Relaxed surfaces of GeMn3 (Pm-3m)

Miller indices refer to the conventional cell with roughly a = 3.8 Å. A slab's termination, or an adsorbate's site, needn't be the most stable one. Unless it was free, the lattice is the bulk crystal's, which may come from another functional.

A (111) slab (10 Ge and 30 Mn atoms), relaxed in r2SCAN with the first 8 atoms held:
40
Lattice="5.4249 0 0 0 9.2633 0 0 0 23.1556" pbc="T T F"
Ge 2.712 1.397 11.537
Ge 0 6.028 11.537
Mn 0 1.509 11.618
Mn 1.356 3.772 11.58
Mn 4.069 3.772 11.58
Mn 2.712 6.141 11.618
Mn 1.356 8.404 11.58
Mn 4.069 8.404 11.58
Ge 0 0.026 7.033
Ge 2.712 4.658 7.033
Mn 1.347 2.37 7.116
Mn 4.078 2.37 7.116
Mn 1.366 7.002 7.116
Mn 4.059 7.002 7.116
Mn 2.712 0.114 7.171
Mn 0 4.745 7.171
Mn 1.348 0.753 9.368
Mn 4.077 0.753 9.368
Ge 0 3.021 9.366
Mn 2.712 3.125 9.402
Mn 1.364 5.384 9.368
Mn 4.061 5.384 9.368
Ge 2.712 7.652 9.366
Mn 0 7.757 9.402
Ge 2.712 4.433 13.734
Ge 0 9.065 13.734
Mn 1.357 2.174 13.791
Mn 4.068 2.174 13.791
Mn 0 4.519 13.836
Mn 1.356 6.806 13.791
Mn 4.069 6.806 13.791
Mn 2.712 9.151 13.836
Mn 1.375 0.577 16.028
Mn 4.05 0.577 16.028
Ge 0 2.844 16.03
Mn 1.337 5.209 16.028
Mn 4.088 5.209 16.028
Ge 2.712 7.476 16.03
Mn 2.712 2.935 16.107
Mn 0 7.567 16.107

A (110) slab (8 Ge and 24 Mn atoms), relaxed in r2SCAN:
32
Lattice="5.4249 0 0 0 7.5086 0 0 0 25.1299" pbc="T T F"
Mn 1.335 2.769 7.133
Mn 4.09 2.769 7.133
Mn 0 4.789 8.328
Mn 0 0.839 8.354
Ge 2.712 0.827 8.434
Ge 2.712 4.604 8.431
Mn 1.355 2.772 9.837
Mn 4.069 2.772 9.837
Mn 1.375 6.473 9.767
Mn 4.05 6.473 9.767
Ge 0 0.794 11.152
Mn 2.712 0.947 11.158
Ge 0 4.552 11.201
Mn 2.712 4.693 11.215
Mn 1.356 6.509 12.533
Mn 4.069 6.509 12.533
Mn 1.356 2.755 12.565
Mn 4.069 2.755 12.565
Ge 2.712 0.798 13.898
Mn 0 0.939 13.884
Ge 2.712 4.549 13.946
Mn 0 4.701 13.94
Mn 1.338 2.719 15.332
Mn 4.087 2.719 15.332
Mn 1.357 6.527 15.261
Mn 4.068 6.527 15.261
Ge 0 0.85 16.667
Ge 0 4.581 16.664
Mn 2.712 4.594 16.745
Mn 2.712 1.035 16.77
Mn 1.377 6.524 17.966
Mn 4.048 6.524 17.966

A (100) slab (4 Ge and 12 Mn atoms, net moment 1.9 μB), relaxed in r2SCAN with the first 8 atoms held:
16
Lattice="3.836 0 0 0 3.836 0 0 0 27.4937" pbc="T T F"
Ge 0 0 10.894
Mn 1.918 1.918 11.033
Mn 1.918 0 12.845
Mn 0 1.918 12.845
Ge 0 0 14.649
Mn 1.918 1.918 14.787
Mn 1.918 0 16.599
Mn 0 1.918 16.599
Mn 1.918 1.918 7.103
Ge 0 0 7.156
Mn 1.918 0 9.047
Mn 0 1.918 9.047
Ge 0 0 18.366
Mn 1.918 1.918 18.522
Mn 1.918 0 20.349
Mn 0 1.918 20.349

A (221) slab (10 Ge and 30 Mn atoms, net moment 0.3 μB), relaxed in r2SCAN with the first 16 atoms held:
40
Lattice="5.4249 0 0 2.7125 7.9835 0 0 0 26.4198" pbc="T T F"
Mn 1.356 0.385 10.967
Mn 4.069 0.385 10.967
Ge 2.712 6.073 11.579
Mn 5.425 6.203 11.626
Mn 1.356 3.916 12.242
Mn 4.069 3.916 12.242
Ge 5.425 1.621 12.855
Mn 2.712 1.751 12.902
Mn 4.069 7.447 13.518
Mn 6.781 7.447 13.518
Ge 5.425 5.152 14.131
Mn 2.712 5.282 14.178
Mn 1.356 2.995 14.793
Mn 4.069 2.995 14.793
Ge 2.712 0.699 15.406
Mn 5.425 0.829 15.453
Mn 4.049 5.838 7.136
Mn 6.8 5.838 7.136
Ge 5.425 3.506 7.664
Mn 2.712 3.624 7.721
Mn 1.355 1.277 8.303
Mn 4.07 1.277 8.303
Ge 5.425 7.056 9.015
Mn 2.712 7.124 9.079
Mn 4.08 4.841 9.691
Mn 6.77 4.841 9.691
Ge 2.712 2.556 10.309
Mn 5.425 2.674 10.311
Mn 4.068 6.542 16.082
Mn 6.782 6.542 16.082
Ge 2.712 4.218 16.653
Mn 5.425 4.364 16.712
Mn 1.343 2.04 17.385
Mn 4.082 2.04 17.385
Ge 2.712 7.746 18.052
Mn 5.425 7.939 18.166
Mn 4.092 5.593 18.671
Mn 6.758 5.593 18.671
Ge 5.425 3.411 19.206
Mn 2.712 3.29 19.384
